Relaxed structures from a DFT study of HCOO adsorbed on Ru(0001) precovered with 0.6 cymene per nm²

They can include metastable forms and reference structures, such as a clean host or a free molecule. Learned potentials proposed many of the starting structures, and made any amorphous part.

A slab (C10H14Ru100), relaxed in rev-vdW-DF2 with the first 50 atoms held:
124
Lattice="13.5531 0 0 -6.7765 11.7373 0 0 0 25" pbc="T T F"
Ru 0 1.565 6
Ru 2.711 1.565 6
Ru 5.421 1.565 6
Ru 8.132 1.565 6
Ru 10.842 1.565 6
Ru -1.355 3.912 6
Ru 1.355 3.912 6
Ru 4.066 3.912 6
Ru 6.777 3.912 6
Ru 9.487 3.912 6
Ru -2.711 6.26 6
Ru 0 6.26 6
Ru 2.711 6.26 6
Ru 5.421 6.26 6
Ru 8.132 6.26 6
Ru -4.066 8.607 6
Ru -1.355 8.607 6
Ru 1.355 8.607 6
Ru 4.066 8.607 6
Ru 6.776 8.607 6
Ru -5.421 10.955 6
Ru -2.711 10.955 6
Ru 0 10.955 6
Ru 2.711 10.955 6
Ru 5.421 10.955 6
Ru 1.355 0.782 8.138
Ru 4.066 0.782 8.138
Ru 6.777 0.782 8.138
Ru 9.487 0.782 8.138
Ru 12.198 0.782 8.138
Ru 0 3.13 8.138
Ru 2.711 3.13 8.138
Ru 5.421 3.13 8.138
Ru 8.132 3.13 8.138
Ru 10.843 3.13 8.138
Ru -1.355 5.477 8.138
Ru 1.355 5.477 8.138
Ru 4.066 5.477 8.138
Ru 6.777 5.477 8.138
Ru 9.487 5.477 8.138
Ru -2.711 7.825 8.138
Ru 0 7.825 8.138
Ru 2.711 7.825 8.138
Ru 5.421 7.825 8.138
Ru 8.132 7.825 8.138
Ru -4.066 10.172 8.138
Ru -1.355 10.172 8.138
Ru 1.355 10.172 8.138
Ru 4.066 10.172 8.138
Ru 6.777 10.172 8.138
Ru 8.13 1.564 10.25
Ru -0.005 1.562 10.282
Ru 2.708 1.565 10.274
Ru 5.414 1.566 10.279
Ru 10.837 1.567 10.277
Ru -1.356 3.913 10.283
Ru 1.352 3.911 10.276
Ru 4.058 3.917 10.284
Ru 6.773 3.915 10.279
Ru 9.489 3.909 10.273
Ru -2.712 6.263 10.275
Ru -0.003 6.261 10.274
Ru 2.708 6.263 10.276
Ru 5.422 6.263 10.274
Ru 8.127 6.262 10.267
Ru -4.067 8.608 10.274
Ru -1.358 8.609 10.276
Ru 1.354 8.61 10.283
Ru 4.067 8.604 10.277
Ru 6.778 8.611 10.27
Ru -5.423 10.952 10.273
Ru -2.715 10.96 10.268
Ru 0.004 10.96 10.28
Ru 2.707 10.956 10.278
Ru 5.421 10.957 10.268
Ru 1.361 0.782 12.343
Ru 4.026 0.759 12.332
Ru 12.242 0.776 12.339
Ru 0 3.125 12.341
Ru 2.689 3.128 12.336
Ru -1.362 5.478 12.339
Ru 1.354 5.478 12.339
Ru 4.058 5.498 12.336
Ru 6.778 5.519 12.329
Ru 9.493 5.518 12.329
Ru -2.71 7.825 12.341
Ru -0.001 7.831 12.339
Ru 2.711 7.817 12.338
Ru 5.429 7.814 12.338
Ru 8.129 7.825 12.341
Ru 1.353 10.127 12.349
Ru 4.099 10.14 12.335
Ru -4.064 10.173 12.341
Ru -1.379 10.152 12.332
Ru 6.791 10.169 12.335
Ru 9.527 0.743 12.435
Ru 6.752 0.769 12.377
Ru 5.372 3.161 12.359
Ru 8.131 3.16 12.352
Ru 10.881 3.158 12.357
C 9.462 2.28 14.365
H 5.292 3.566 14.397
C 8.405 0.077 14.463
C 7.09 0.697 14.541
C 8.169 2.936 14.493
H 3.996 10.037 14.515
C 9.617 0.852 14.578
C 6.98 2.122 14.583
H 10.341 2.906 14.615
H 1.673 10.751 14.743
H 11.747 0.703 14.755
H 8.143 3.936 14.937
H 6.274 0.1 14.957
C 5.707 2.75 15.067
H 4.912 2.013 15.231
C 10.851 0.361 15.329
C 4.153 10.585 15.475
H 5.142 10.28 15.843
H 5.892 3.308 16.002
H 3.387 10.202 16.17
C 10.923 1.016 16.72
H 10.974 2.112 16.654
H 10.036 0.748 17.317
H 11.816 0.668 17.258

A slab (C10H14Ru100), relaxed in rev-vdW-DF2 with the first 50 atoms held:
124
Lattice="13.5531 0 0 -6.7765 11.7373 0 0 0 25" pbc="T T F"
Ru 0 1.565 6
Ru 2.711 1.565 6
Ru 5.421 1.565 6
Ru 8.132 1.565 6
Ru 10.842 1.565 6
Ru -1.355 3.912 6
Ru 1.355 3.912 6
Ru 4.066 3.912 6
Ru 6.777 3.912 6
Ru 9.487 3.912 6
Ru -2.711 6.26 6
Ru 0 6.26 6
Ru 2.711 6.26 6
Ru 5.421 6.26 6
Ru 8.132 6.26 6
Ru -4.066 8.607 6
Ru -1.355 8.607 6
Ru 1.355 8.607 6
Ru 4.066 8.607 6
Ru 6.776 8.607 6
Ru -5.421 10.955 6
Ru -2.711 10.955 6
Ru 0 10.955 6
Ru 2.711 10.955 6
Ru 5.421 10.955 6
Ru 1.355 0.782 8.138
Ru 4.066 0.782 8.138
Ru 6.777 0.782 8.138
Ru 9.487 0.782 8.138
Ru 12.198 0.782 8.138
Ru 0 3.13 8.138
Ru 2.711 3.13 8.138
Ru 5.421 3.13 8.138
Ru 8.132 3.13 8.138
Ru 10.843 3.13 8.138
Ru -1.355 5.477 8.138
Ru 1.355 5.477 8.138
Ru 4.066 5.477 8.138
Ru 6.777 5.477 8.138
Ru 9.487 5.477 8.138
Ru -2.711 7.825 8.138
Ru 0 7.825 8.138
Ru 2.711 7.825 8.138
Ru 5.421 7.825 8.138
Ru 8.132 7.825 8.138
Ru -4.066 10.172 8.138
Ru -1.355 10.172 8.138
Ru 1.355 10.172 8.138
Ru 4.066 10.172 8.138
Ru 6.777 10.172 8.138
Ru -1.358 8.607 10.248
Ru 0.002 1.565 10.274
Ru 2.712 1.568 10.275
Ru 5.424 1.567 10.266
Ru 8.131 1.568 10.275
Ru 10.843 1.566 10.277
Ru -1.354 3.913 10.282
Ru 1.359 3.912 10.277
Ru 4.066 3.914 10.273
Ru 6.774 3.915 10.269
Ru 9.486 3.91 10.277
Ru -2.706 6.262 10.279
Ru -0.005 6.261 10.276
Ru 2.712 6.263 10.268
Ru 5.422 6.256 10.274
Ru 8.129 6.261 10.269
Ru -4.064 8.609 10.277
Ru 1.357 8.607 10.281
Ru 4.065 8.606 10.274
Ru 6.78 8.605 10.279
Ru -5.423 10.957 10.281
Ru -2.712 10.951 10.278
Ru 0.005 10.957 10.278
Ru 2.717 10.957 10.285
Ru 5.422 10.952 10.277
Ru 1.363 0.781 12.339
Ru 4.057 0.824 12.329
Ru 6.774 0.832 12.327
Ru 9.496 0.804 12.335
Ru 12.201 0.782 12.34
Ru 0.003 3.134 12.34
Ru 2.712 3.133 12.342
Ru 5.425 3.129 12.341
Ru 8.128 3.118 12.336
Ru 10.844 3.122 12.336
Ru -1.344 5.428 12.346
Ru 1.379 5.455 12.333
Ru 4.065 5.478 12.342
Ru 6.763 5.473 12.336
Ru 9.457 5.45 12.338
Ru 2.749 7.796 12.332
Ru 5.416 7.826 12.342
Ru 8.087 7.815 12.337
Ru 4.09 10.168 12.337
Ru 6.777 10.168 12.34
Ru -2.752 7.79 12.431
Ru 0.017 7.812 12.359
Ru -4.107 10.197 12.361
Ru -1.352 10.213 12.366
Ru 1.406 10.194 12.366
H 1.84 10.03 14.346
C -2.77 9.333 14.357
H 9.665 5.298 14.482
C -1.55 7.215 14.465
C -0.28 7.927 14.51
C -1.531 10.076 14.518
C -2.817 7.896 14.575
C -0.289 9.37 14.577
H -3.695 9.891 14.609
H -1.515 6.153 14.749
H 8.627 7.662 14.824
H -1.581 11.089 14.926
H 0.57 7.403 14.959
C 0.94 10.09 15.044
H 0.751 11.15 15.251
C -4.001 7.335 15.356
C 9.529 5.818 15.463
H 8.567 5.468 15.863
H 1.352 9.602 15.945
H 10.336 5.439 16.111
H -4.114 9.046 16.733
C -4.035 7.95 16.767
H 8.655 7.565 17.329
H -3.12 7.689 17.322

A slab (C10H14Ru100), relaxed in rev-vdW-DF2 with the first 50 atoms held:
124
Lattice="13.5531 0 0 -6.7765 11.7373 0 0 0 25" pbc="T T F"
Ru 0 1.565 6
Ru 2.711 1.565 6
Ru 5.421 1.565 6
Ru 8.132 1.565 6
Ru 10.842 1.565 6
Ru -1.355 3.912 6
Ru 1.355 3.912 6
Ru 4.066 3.912 6
Ru 6.777 3.912 6
Ru 9.487 3.912 6
Ru -2.711 6.26 6
Ru 0 6.26 6
Ru 2.711 6.26 6
Ru 5.421 6.26 6
Ru 8.132 6.26 6
Ru -4.066 8.607 6
Ru -1.355 8.607 6
Ru 1.355 8.607 6
Ru 4.066 8.607 6
Ru 6.776 8.607 6
Ru -5.421 10.955 6
Ru -2.711 10.955 6
Ru 0 10.955 6
Ru 2.711 10.955 6
Ru 5.421 10.955 6
Ru 1.355 0.782 8.138
Ru 4.066 0.782 8.138
Ru 6.777 0.782 8.138
Ru 9.487 0.782 8.138
Ru 12.198 0.782 8.138
Ru 0 3.13 8.138
Ru 2.711 3.13 8.138
Ru 5.421 3.13 8.138
Ru 8.132 3.13 8.138
Ru 10.843 3.13 8.138
Ru -1.355 5.477 8.138
Ru 1.355 5.477 8.138
Ru 4.066 5.477 8.138
Ru 6.777 5.477 8.138
Ru 9.487 5.477 8.138
Ru -2.711 7.825 8.138
Ru 0 7.825 8.138
Ru 2.711 7.825 8.138
Ru 5.421 7.825 8.138
Ru 8.132 7.825 8.138
Ru -4.066 10.172 8.138
Ru -1.355 10.172 8.138
Ru 1.355 10.172 8.138
Ru 4.066 10.172 8.138
Ru 6.777 10.172 8.138
Ru 5.418 6.261 10.248
Ru -0.002 1.566 10.274
Ru 2.708 1.565 10.276
Ru 5.42 1.565 10.284
Ru 8.133 1.568 10.278
Ru 10.844 1.568 10.273
Ru -1.357 3.909 10.273
Ru 1.351 3.916 10.269
Ru 4.069 3.913 10.276
Ru 6.773 3.913 10.275
Ru 9.486 3.913 10.265
Ru -2.713 6.257 10.279
Ru -0.002 6.26 10.272
Ru 2.708 6.258 10.279
Ru 8.13 6.263 10.276
Ru -4.067 8.609 10.284
Ru -1.358 8.606 10.276
Ru 1.35 8.611 10.284
Ru 4.066 8.611 10.28
Ru 6.777 8.604 10.276
Ru -5.423 10.957 10.276
Ru -2.713 10.956 10.274
Ru 0 10.957 10.277
Ru 2.71 10.956 10.273
Ru 5.416 10.957 10.269
Ru 1.355 0.782 12.341
Ru 4.062 0.789 12.34
Ru 6.783 0.785 12.341
Ru 9.488 0.78 12.343
Ru 12.197 0.782 12.342
Ru 0 3.131 12.341
Ru 2.682 3.105 12.332
Ru 8.163 3.1 12.331
Ru 10.846 3.128 12.34
Ru -1.353 5.478 12.342
Ru 1.314 5.452 12.331
Ru 9.528 5.466 12.331
Ru -2.71 7.818 12.341
Ru -0.025 7.824 12.336
Ru -4.073 10.172 12.34
Ru -1.355 10.172 12.339
Ru 1.344 10.194 12.336
Ru 4.067 10.22 12.331
Ru 6.784 10.21 12.332
Ru 5.423 3.08 12.355
Ru 4.035 5.455 12.364
Ru 6.816 5.454 12.404
Ru 2.668 7.849 12.367
Ru 8.175 7.849 12.355
Ru 5.424 7.862 12.364
H 2.29 8.067 14.191
C 5.51 4.801 14.413
C 6.717 6.925 14.412
C 4.243 5.502 14.524
C 6.775 5.487 14.548
C 5.467 7.656 14.522
C 4.215 6.942 14.598
H 5.496 3.733 14.69
H 7.628 7.484 14.689
H 3.409 4.934 14.935
H 5.527 8.663 14.935
H 7.995 3.767 15.046
H 8.878 5.316 15.039
C 2.956 7.658 15.061
H 1.613 5.921 15.171
H 3.773 9.69 15.247
C 7.914 4.841 15.29
C 1.964 6.755 15.8
C 3.23 8.944 15.848
H 1.076 7.34 16.078
H 2.275 9.403 16.14
H 7.761 4.933 16.382
H 2.417 6.346 16.717
H 3.809 8.727 16.76

A slab (C10H14Ru100), relaxed in rev-vdW-DF2 with the first 50 atoms held:
124
Lattice="13.5531 0 0 -6.7765 11.7373 0 0 0 25" pbc="T T F"
Ru 0 1.565 6
Ru 2.711 1.565 6
Ru 5.421 1.565 6
Ru 8.132 1.565 6
Ru 10.842 1.565 6
Ru -1.355 3.912 6
Ru 1.355 3.912 6
Ru 4.066 3.912 6
Ru 6.777 3.912 6
Ru 9.487 3.912 6
Ru -2.711 6.26 6
Ru 0 6.26 6
Ru 2.711 6.26 6
Ru 5.421 6.26 6
Ru 8.132 6.26 6
Ru -4.066 8.607 6
Ru -1.355 8.607 6
Ru 1.355 8.607 6
Ru 4.066 8.607 6
Ru 6.776 8.607 6
Ru -5.421 10.955 6
Ru -2.711 10.955 6
Ru 0 10.955 6
Ru 2.711 10.955 6
Ru 5.421 10.955 6
Ru 1.355 0.782 8.138
Ru 4.066 0.782 8.138
Ru 6.777 0.782 8.138
Ru 9.487 0.782 8.138
Ru 12.198 0.782 8.138
Ru 0 3.13 8.138
Ru 2.711 3.13 8.138
Ru 5.421 3.13 8.138
Ru 8.132 3.13 8.138
Ru 10.843 3.13 8.138
Ru -1.355 5.477 8.138
Ru 1.355 5.477 8.138
Ru 4.066 5.477 8.138
Ru 6.777 5.477 8.138
Ru 9.487 5.477 8.138
Ru -2.711 7.825 8.138
Ru 0 7.825 8.138
Ru 2.711 7.825 8.138
Ru 5.421 7.825 8.138
Ru 8.132 7.825 8.138
Ru -4.066 10.172 8.138
Ru -1.355 10.172 8.138
Ru 1.355 10.172 8.138
Ru 4.066 10.172 8.138
Ru 6.777 10.172 8.138
Ru 0 10.957 10.249
Ru 0 1.563 10.274
Ru 2.708 1.565 10.283
Ru 5.42 1.561 10.277
Ru 8.132 1.561 10.278
Ru 10.842 1.563 10.282
Ru -1.356 3.911 10.277
Ru 1.357 3.912 10.277
Ru 4.069 3.911 10.281
Ru 6.773 3.914 10.268
Ru 9.489 3.915 10.276
Ru -2.714 6.26 10.275
Ru 0.001 6.253 10.285
Ru 2.711 6.26 10.274
Ru 5.424 6.26 10.273
Ru 8.128 6.26 10.27
Ru -4.068 8.605 10.267
Ru -1.355 8.605 10.278
Ru 1.356 8.603 10.278
Ru 4.063 8.604 10.267
Ru 6.775 8.607 10.273
Ru -5.425 10.953 10.274
Ru -2.711 10.959 10.274
Ru 2.705 10.956 10.28
Ru 5.421 10.952 10.277
Ru 1.358 0.777 12.34
Ru 9.531 0.8 12.348
Ru 12.194 0.777 12.34
Ru 0.001 3.127 12.34
Ru 2.714 3.131 12.34
Ru 10.85 3.134 12.336
Ru 5.404 3.169 12.339
Ru 8.14 3.173 12.335
Ru -1.369 5.461 12.335
Ru 1.37 5.459 12.337
Ru 4.063 5.482 12.342
Ru 6.772 5.492 12.335
Ru 9.495 5.486 12.337
Ru -2.753 7.807 12.328
Ru 2.754 7.802 12.332
Ru 5.419 7.826 12.342
Ru 8.133 7.822 12.341
Ru -4.104 10.159 12.329
Ru 4.097 10.162 12.333
Ru 6.776 10.17 12.342
Ru 4.018 0.803 12.356
Ru 6.791 0.835 12.432
Ru 0 7.77 12.362
Ru -1.381 10.156 12.353
Ru 1.379 10.158 12.374
C 5.487 0.007 14.366
H -0.32 7.477 14.376
C 7.924 0.182 14.463
H 8.288 3.124 14.503
C -1.217 10.296 14.495
C 1.262 10.47 14.538
H 4.508 0.459 14.617
C 6.65 0.85 14.577
C 0.079 9.667 14.579
H 8.826 0.747 14.743
H 5.717 2.769 14.758
H -2.073 9.776 14.935
H 2.185 10.057 14.955
C 0.169 8.248 15.054
H 1.203 7.929 15.231
C 6.465 2.165 15.328
C 7.737 2.989 15.466
H 7.509 4 15.831
H -0.422 8.119 15.978
H 8.454 2.521 16.159
H 4.895 1.397 16.664
C 5.87 1.901 16.723
H 6.55 1.268 17.317
H 5.728 2.849 17.261

A slab (C11H15O2Ru100), relaxed in rev-vdW-DF2 with the first 50 atoms held:
128
Lattice="13.5531 0 0 -6.7765 11.7373 0 0 0 25" pbc="T T F"
Ru 0 1.565 6
Ru 2.711 1.565 6
Ru 5.421 1.565 6
Ru 8.132 1.565 6
Ru 10.842 1.565 6
Ru -1.355 3.912 6
Ru 1.355 3.912 6
Ru 4.066 3.912 6
Ru 6.777 3.912 6
Ru 9.487 3.912 6
Ru -2.711 6.26 6
Ru 0 6.26 6
Ru 2.711 6.26 6
Ru 5.421 6.26 6
Ru 8.132 6.26 6
Ru -4.066 8.607 6
Ru -1.355 8.607 6
Ru 1.355 8.607 6
Ru 4.066 8.607 6
Ru 6.776 8.607 6
Ru -5.421 10.955 6
Ru -2.711 10.955 6
Ru 0 10.955 6
Ru 2.711 10.955 6
Ru 5.421 10.955 6
Ru 1.355 0.782 8.138
Ru 4.066 0.782 8.138
Ru 6.777 0.782 8.138
Ru 9.487 0.782 8.138
Ru 12.198 0.782 8.138
Ru 0 3.13 8.138
Ru 2.711 3.13 8.138
Ru 5.421 3.13 8.138
Ru 8.132 3.13 8.138
Ru 10.843 3.13 8.138
Ru -1.355 5.477 8.138
Ru 1.355 5.477 8.138
Ru 4.066 5.477 8.138
Ru 6.777 5.477 8.138
Ru 9.487 5.477 8.138
Ru -2.711 7.825 8.138
Ru 0 7.825 8.138
Ru 2.711 7.825 8.138
Ru 5.421 7.825 8.138
Ru 8.132 7.825 8.138
Ru -4.066 10.172 8.138
Ru -1.355 10.172 8.138
Ru 1.355 10.172 8.138
Ru 4.066 10.172 8.138
Ru 6.777 10.172 8.138
Ru -2.712 6.259 10.249
Ru 0.003 1.565 10.275
Ru 2.714 1.567 10.267
Ru 5.42 1.563 10.271
Ru 8.128 1.569 10.275
Ru 10.841 1.572 10.281
Ru -1.36 3.915 10.278
Ru 1.354 3.916 10.27
Ru 4.064 3.908 10.276
Ru 6.774 3.919 10.271
Ru 9.492 3.917 10.279
Ru -0.006 6.263 10.271
Ru 2.702 6.261 10.284
Ru 5.421 6.264 10.278
Ru 8.126 6.26 10.274
Ru -4.068 8.609 10.282
Ru -1.352 8.602 10.274
Ru 1.352 8.607 10.287
Ru 4.062 8.604 10.29
Ru 6.772 8.61 10.292
Ru -5.425 10.957 10.277
Ru -2.717 10.958 10.264
Ru 0.001 10.961 10.277
Ru 2.708 10.957 10.271
Ru 5.418 10.957 10.274
Ru 1.359 0.773 12.338
Ru 4.064 0.784 12.339
Ru 6.782 0.782 12.341
Ru 9.488 0.791 12.341
Ru 12.199 0.779 12.339
Ru 0.033 3.1 12.334
Ru 2.723 3.123 12.334
Ru 5.425 3.127 12.341
Ru 8.108 3.114 12.332
Ru 10.841 3.087 12.346
Ru 1.385 5.448 12.333
Ru 4.072 5.417 12.322
Ru 6.747 5.429 12.327
Ru 0.009 7.858 12.348
Ru -4.063 10.218 12.327
Ru -1.351 10.215 12.324
Ru 1.332 10.193 12.331
Ru 4.06 10.225 12.32
Ru 6.783 10.213 12.33
Ru -1.322 5.438 12.437
Ru 9.467 5.462 12.376
Ru 2.706 7.825 12.378
Ru 5.403 7.83 12.375
Ru -2.708 7.857 12.353
Ru 8.108 7.854 12.356
H 7.96 8.257 14.32
C -1.386 7.03 14.37
C -2.408 4.811 14.483
C 9.817 5.41 14.536
C -2.69 7.666 14.494
O 2.914 7.803 14.494
O 5.186 7.824 14.492
H -0.076 3.046 14.56
C -1.209 5.604 14.583
C -3.87 6.836 14.56
H -0.518 7.671 14.617
H 0.93 5.437 14.679
H 11.203 3.752 14.77
H -2.736 8.668 14.93
H 9.008 4.807 14.956
C 8.386 7.444 15.001
C 4.051 7.806 15.053
H 7.598 6.7 15.162
C 0.051 5.128 15.303
C 0.118 3.619 15.497
H 1.117 3.316 15.842
H 8.532 8.032 15.925
H -0.627 3.271 16.231
H 4.052 7.791 16.16
H 0.29 6.923 16.551
C 0.201 5.834 16.662
H 1.104 5.473 17.176
H -0.668 5.619 17.304

A slab (C11H15O2Ru100), relaxed in rev-vdW-DF2 with the first 50 atoms held:
128
Lattice="13.5531 0 0 -6.7765 11.7373 0 0 0 25" pbc="T T F"
Ru 0 1.565 6
Ru 2.711 1.565 6
Ru 5.421 1.565 6
Ru 8.132 1.565 6
Ru 10.842 1.565 6
Ru -1.355 3.912 6
Ru 1.355 3.912 6
Ru 4.066 3.912 6
Ru 6.777 3.912 6
Ru 9.487 3.912 6
Ru -2.711 6.26 6
Ru 0 6.26 6
Ru 2.711 6.26 6
Ru 5.421 6.26 6
Ru 8.132 6.26 6
Ru -4.066 8.607 6
Ru -1.355 8.607 6
Ru 1.355 8.607 6
Ru 4.066 8.607 6
Ru 6.776 8.607 6
Ru -5.421 10.955 6
Ru -2.711 10.955 6
Ru 0 10.955 6
Ru 2.711 10.955 6
Ru 5.421 10.955 6
Ru 1.355 0.782 8.138
Ru 4.066 0.782 8.138
Ru 6.777 0.782 8.138
Ru 9.487 0.782 8.138
Ru 12.198 0.782 8.138
Ru 0 3.13 8.138
Ru 2.711 3.13 8.138
Ru 5.421 3.13 8.138
Ru 8.132 3.13 8.138
Ru 10.843 3.13 8.138
Ru -1.355 5.477 8.138
Ru 1.355 5.477 8.138
Ru 4.066 5.477 8.138
Ru 6.777 5.477 8.138
Ru 9.487 5.477 8.138
Ru -2.711 7.825 8.138
Ru 0 7.825 8.138
Ru 2.711 7.825 8.138
Ru 5.421 7.825 8.138
Ru 8.132 7.825 8.138
Ru -4.066 10.172 8.138
Ru -1.355 10.172 8.138
Ru 1.355 10.172 8.138
Ru 4.066 10.172 8.138
Ru 6.777 10.172 8.138
Ru -2.712 6.263 10.248
Ru 0.003 1.571 10.277
Ru 2.715 1.565 10.268
Ru 5.419 1.563 10.271
Ru 8.127 1.568 10.274
Ru 10.841 1.571 10.283
Ru -1.361 3.914 10.277
Ru 1.353 3.914 10.267
Ru 4.066 3.909 10.275
Ru 6.774 3.918 10.271
Ru 9.492 3.914 10.275
Ru -0.003 6.263 10.269
Ru 2.706 6.262 10.279
Ru 5.422 6.263 10.278
Ru 8.128 6.258 10.275
Ru -4.067 8.61 10.281
Ru -1.357 8.601 10.281
Ru 1.351 8.608 10.287
Ru 4.062 8.605 10.289
Ru 6.772 8.61 10.291
Ru -5.427 10.957 10.276
Ru -2.718 10.958 10.267
Ru -0.001 10.959 10.278
Ru 2.708 10.957 10.271
Ru 5.419 10.957 10.273
Ru 1.354 0.782 12.341
Ru 4.066 0.783 12.339
Ru 6.782 0.783 12.341
Ru 9.486 0.792 12.34
Ru 12.203 0.787 12.342
Ru 0.034 3.101 12.329
Ru 2.715 3.124 12.337
Ru 5.424 3.129 12.341
Ru 8.104 3.114 12.332
Ru 1.39 5.44 12.322
Ru 4.071 5.418 12.322
Ru 6.751 5.433 12.328
Ru 0.012 7.848 12.348
Ru -4.066 10.218 12.331
Ru -1.35 10.211 12.328
Ru 1.33 10.192 12.331
Ru 4.06 10.226 12.319
Ru 6.779 10.213 12.328
Ru 10.847 3.085 12.353
Ru -1.309 5.45 12.422
Ru 9.467 5.464 12.359
Ru 2.704 7.825 12.374
Ru 5.401 7.834 12.377
Ru 8.104 7.846 12.354
Ru -2.709 7.862 12.374
H 7.725 7.87 14.256
C -2.555 4.824 14.424
C -1.306 6.923 14.41
C 9.74 5.55 14.507
C -2.542 7.677 14.54
O 2.893 7.806 14.489
O 5.162 7.878 14.49
C -1.281 5.485 14.565
C -3.801 6.994 14.606
H 10.961 3.757 14.701
H -0.38 7.463 14.681
H 8.898 5.004 14.933
H -2.46 8.688 14.941
H -4.268 9.773 14.919
H -0.081 3.745 15.046
H 0.827 5.281 15.02
C 8.505 7.721 15.095
C 4.027 7.838 15.05
C -0.141 4.821 15.288
H 7.255 5.994 15.649
C -4.791 9.123 15.643
H 7.802 9.609 15.868
C 7.707 6.885 16.108
H 4.025 7.833 16.158
H -0.273 4.92 16.381
H 6.888 7.492 16.514
H -4.195 9.079 16.569
H 8.361 6.568 16.936

A slab (C11H15O2Ru100), relaxed in rev-vdW-DF2 with the first 50 atoms held:
128
Lattice="13.5531 0 0 -6.7765 11.7373 0 0 0 25" pbc="T T F"
Ru 0 1.565 6
Ru 2.711 1.565 6
Ru 5.421 1.565 6
Ru 8.132 1.565 6
Ru 10.842 1.565 6
Ru -1.355 3.912 6
Ru 1.355 3.912 6
Ru 4.066 3.912 6
Ru 6.777 3.912 6
Ru 9.487 3.912 6
Ru -2.711 6.26 6
Ru 0 6.26 6
Ru 2.711 6.26 6
Ru 5.421 6.26 6
Ru 8.132 6.26 6
Ru -4.066 8.607 6
Ru -1.355 8.607 6
Ru 1.355 8.607 6
Ru 4.066 8.607 6
Ru 6.776 8.607 6
Ru -5.421 10.955 6
Ru -2.711 10.955 6
Ru 0 10.955 6
Ru 2.711 10.955 6
Ru 5.421 10.955 6
Ru 1.355 0.782 8.138
Ru 4.066 0.782 8.138
Ru 6.777 0.782 8.138
Ru 9.487 0.782 8.138
Ru 12.198 0.782 8.138
Ru 0 3.13 8.138
Ru 2.711 3.13 8.138
Ru 5.421 3.13 8.138
Ru 8.132 3.13 8.138
Ru 10.843 3.13 8.138
Ru -1.355 5.477 8.138
Ru 1.355 5.477 8.138
Ru 4.066 5.477 8.138
Ru 6.777 5.477 8.138
Ru 9.487 5.477 8.138
Ru -2.711 7.825 8.138
Ru 0 7.825 8.138
Ru 2.711 7.825 8.138
Ru 5.421 7.825 8.138
Ru 8.132 7.825 8.138
Ru -4.066 10.172 8.138
Ru -1.355 10.172 8.138
Ru 1.355 10.172 8.138
Ru 4.066 10.172 8.138
Ru 6.777 10.172 8.138
Ru -2.712 6.259 10.25
Ru 0.003 1.565 10.275
Ru 2.714 1.567 10.267
Ru 5.42 1.563 10.271
Ru 8.128 1.569 10.275
Ru 10.841 1.572 10.282
Ru -1.36 3.914 10.278
Ru 1.354 3.916 10.27
Ru 4.064 3.908 10.276
Ru 6.774 3.919 10.271
Ru 9.492 3.918 10.279
Ru -0.005 6.263 10.27
Ru 2.703 6.261 10.284
Ru 5.421 6.264 10.278
Ru 8.126 6.26 10.274
Ru -4.068 8.609 10.282
Ru -1.352 8.602 10.274
Ru 1.353 8.607 10.287
Ru 4.062 8.604 10.29
Ru 6.772 8.61 10.292
Ru -5.425 10.957 10.277
Ru -2.717 10.958 10.264
Ru 0.001 10.961 10.276
Ru 2.709 10.957 10.271
Ru 5.418 10.957 10.274
Ru 1.359 0.773 12.338
Ru 4.064 0.784 12.339
Ru 6.782 0.782 12.34
Ru 9.488 0.791 12.341
Ru 12.199 0.779 12.339
Ru 0.033 3.1 12.333
Ru 2.723 3.123 12.334
Ru 5.425 3.127 12.341
Ru 8.108 3.114 12.332
Ru 10.842 3.087 12.345
Ru 1.384 5.449 12.333
Ru 4.072 5.417 12.322
Ru 6.747 5.429 12.327
Ru 0.009 7.859 12.348
Ru -4.063 10.218 12.327
Ru -1.351 10.215 12.324
Ru 1.332 10.193 12.331
Ru 4.06 10.225 12.321
Ru 6.783 10.213 12.33
Ru -1.322 5.437 12.436
Ru 9.468 5.462 12.377
Ru 2.706 7.825 12.378
Ru 5.403 7.83 12.376
Ru -2.708 7.857 12.353
Ru 8.107 7.854 12.355
H 7.961 8.248 14.327
C -1.386 7.035 14.37
C -2.397 4.812 14.485
C 9.826 5.405 14.537
C -2.692 7.665 14.495
O 2.914 7.804 14.494
O 5.186 7.825 14.492
H -0.077 3.051 14.564
C -1.202 5.61 14.582
C -3.868 6.83 14.562
H -0.52 7.681 14.615
H 0.94 5.439 14.653
H 11.219 3.753 14.773
H -2.742 8.668 14.93
H 9.019 4.798 14.957
C 8.386 7.433 15.004
C 4.05 7.807 15.053
H 7.599 6.685 15.159
C 0.067 5.137 15.291
C 0.132 3.63 15.494
H 1.135 3.326 15.827
H 8.53 8.014 15.933
H -0.603 3.29 16.241
H 4.051 7.792 16.16
H 0.334 6.942 16.518
C 0.239 5.854 16.64
H 1.149 5.493 17.144
H -0.621 5.65 17.297
